Relaxed surfaces of Ga2SnCdAs4 (I-4)

Miller indices refer to the conventional cell with roughly a = 5.9 Å, c = 11.7 Å. A slab's termination, or an adsorbate's site, needn't be the most stable one. Unless it was free, the lattice is the bulk crystal's, which may come from another functional.

A (321) slab (28 As, 7 Cd, 14 Ga and 7 Sn atoms), relaxed in r2SCAN+rVV10 with the first 24 atoms held:
56
Lattice="7.1505 0 0 2.2757 17.3931 0 0 0 26.8648" pbc="T T F"
Sn 2.276 16.404 11.217
As 6.967 17.316 11.339
Cd 3.511 9.348 11.62
As 8.229 10.233 11.938
Ga 4.745 2.292 12.023
As 2.399 3.002 12.299
Ga 8.256 12.629 12.426
As 5.939 13.404 12.516
Sn 2.34 5.573 12.828
As 7.032 6.484 12.95
Cd 5.851 15.91 13.231
As 3.418 16.795 13.548
Ga 7.086 8.854 13.634
As 4.739 9.564 13.91
Ga 1.17 1.798 14.036
As 6.003 2.572 14.127
Sn 4.681 12.135 14.439
As 2.222 13.046 14.561
Cd 5.916 5.079 14.842
As 3.483 5.964 15.159
Ga 2.276 15.416 15.245
As 7.08 16.126 15.521
Ga 3.511 8.36 15.647
As 8.344 9.134 15.737
As 4.698 0.691 7.248
Sn 4.927 3.521 7.748
As 2.267 4.123 7.748
Ga 6.814 0.334 8.049
As 7.013 7.071 8.86
As 7.108 14.157 8.888
Ga 6.289 16.566 9.118
Ga 2.076 5.982 9.169
As 1.575 0.16 9.395
As 4.598 10.703 9.413
Cd 1.331 2.884 9.876
Sn 6.692 9.387 9.991
Ga 5.541 12.788 10.217
As 5.909 3.513 10.29
As 1.965 13.88 10.406
Ga 5.923 5.888 10.777
As 3.611 6.802 10.905
Sn 4.766 1.293 16.073
Cd 7.804 11.714 16.128
As 2.291 2.169 16.177
Ga 5.412 14.851 16.714
Ga 2.423 4.51 16.873
As 5.49 12.439 16.91
Sn 6.739 7.664 17.119
As 7.161 5.155 17.291
As 3.251 15.427 17.491
Cd 0.824 0.595 17.634
As 4.674 9.045 17.782
Ga 5.421 3.808 18.415
As 5.673 1.455 18.518
Cd 3.811 6.893 18.777
As 3.263 4.504 19.201
